Relaxed structures: BaCuCrAs2

In BaCuCrAs2, a fraction x of the Ba atoms was replaced by Sr. Every composition used one cell of 10 atoms with 2 of these sites, and the atoms and the lattice relaxed.

BaCuCrAs2 (I-4m2), spin-polarized, relaxed in HSE06:
{"group": "I-4m2", "cell": {"a": 4.201, "c": 12.669}, "sites": [["As", "4e", 0, 0, 0.3558], ["Ba", "2a", 0, 0, 0], ["Cr", "2c", 0, 0.5, 0.25], ["Cu", "2d", 0, 0.5, 0.75]]}

BaSrCu2Cr2As4 (C222), spin-polarized, relaxed in PBEsol:
{"group": "C222", "cell": {"a": 5.702, "b": 12.431, "c": 5.7}, "sites": [["As", "4g", 0, 0.3604, 0], ["As", "4h", 0, 0.1402, 0.5], ["Ba", "2c", 0, 0.5, 0.5], ["Cr", "4k", 0.25, 0.25, 0.249], ["Cu", "4k", 0.25, 0.25, 0.7509], ["Sr", "2a", 0, 0, 0]]}

BaSrCu2Cr2As4 (C222), spin-polarized, relaxed in HSE06:
{"group": "C222", "cell": {"a": 5.881, "b": 12.476, "c": 5.89}, "sites": [["As", "4g", 0, 0.3604, 0], ["As", "4h", 0, 0.1414, 0.5], ["Ba", "2c", 0, 0.5, 0.5], ["Cr", "4k", 0.25, 0.25, 0.2488], ["Cu", "4k", 0.25, 0.25, 0.7518], ["Sr", "2a", 0, 0, 0]]}

SrCuCrAs2 (F222), spin-polarized, relaxed in r2SCAN:
{"group": "F222", "cell": {"a": 5.738, "b": 5.739, "c": 12.467}, "sites": [["As", "8g", 0, 0, 0.3624], ["Cr", "4d", 0.25, 0.25, 0.75], ["Cu", "4c", 0.25, 0.25, 0.25], ["Sr", "4a", 0, 0, 0]]}

SrCuCrAs2 (started in F222), spin-polarized, relaxed in PBEsol:
{"group": "I-4m2", "cell": {"a": 4.01, "c": 12.09}, "sites": [["As", "4e", 0, 0, 0.3641], ["Cr", "2c", 0, 0.5, 0.25], ["Cu", "2d", 0, 0.5, 0.75], ["Sr", "2a", 0, 0, 0]]}

SrCuCrAs2 (F222), spin-polarized, relaxed in HSE06:
{"group": "F222", "cell": {"a": 5.829, "b": 5.832, "c": 12.22}, "sites": [["As", "8g", 0, 0, 0.3637], ["Cr", "4d", 0.25, 0.25, 0.75], ["Cu", "4c", 0.25, 0.25, 0.25], ["Sr", "4a", 0, 0, 0]]}
